SrCaAsI (Pmm2)

This crystal was derived from SrCaPI (Pmm2; itself a randomly generated crystal) by replacing P by As.

PBEsol: plane-wave DFT (our DFT code), gave the structure
G0W0@PBE: many-body GW (VASP), at the PBEsol geometry
HSE06+D3(BJ)+SOC: hybrid DFT (our DFT code), at the PBEsol geometry
PET-OMAD-S: machine-learned potential, relaxed for itself

Computing times, on virtual CPUs of a shared Intel Xeon (Granite Rapids) server
Method | k-points | One run
PBEsol (our DFT code) | 6×6×4 | 25 s on 1 CPU
r2SCAN+D3(BJ)-ATM (our DFT code) | 6×6×4 | 88 s on 1 CPU
HSE06+D3(BJ)+SOC (our DFT code) | 4×4×2 | 14 min on 2 CPUs
G0W0@PBE (VASP) | 3×3×2 | not given
PET-OMAD-S | n/a | under 1 s on 1 CPU
One run is the wall time to compute the 4-atom cell from scratch, at fixed geometry with those k-points, plus any analysis of its bands, orbitals and charges, which differs between methods.

The G0W0@PBE k-mesh misses a band edge, which was reached by a step of 0.40 eV along the PBEsol bands. The formation energy's elemental references include the I2 molecule.

The crystal is orthorhombic (Pmm2). Its primitive cell in POSCAR format:
SrCaAsI
1.0
4.8253 0 0
0 4.9026 0
0 0 7.2862
As Ca Sr I
1 1 1 1
Direct
0 0.5 0.7001
0.5 0.5 0.8849
0 0 0.4829
0.5 0 0.1683

Sr has 2 As at 2.92 and 2 I at 3.33 Å; Ca has 2 As at 2.76 and 2 I at 3.21 Å.

Property | Method and value
Band gap (eV) | PBEsol gives 0.64, G0W0@PBE gives 1.66, HSE06+D3(BJ)+SOC gives 1.38
Formation energy (eV/atom) | PBEsol gives −1.157, PET-OMAD-S gives −1.160
Volume per atom (Å³) | PBEsol gives 43.09, PET-OMAD-S gives 43.18
Bulk modulus (GPa) | PET-OMAD-S gives 21
Harmonic-mean electron mass (m_e) | PBEsol gives 0.268
Harmonic-mean hole mass (m_e) | PBEsol gives 0.85
Highest TO phonon at Γ (cm⁻¹) | PBEsol gives 240, PET-OMAD-S gives 242

In PBEsol the gap is indirect; the valence edge is mainly As p.

At 0 K, PBEsol finds almost no stiffness against one strain.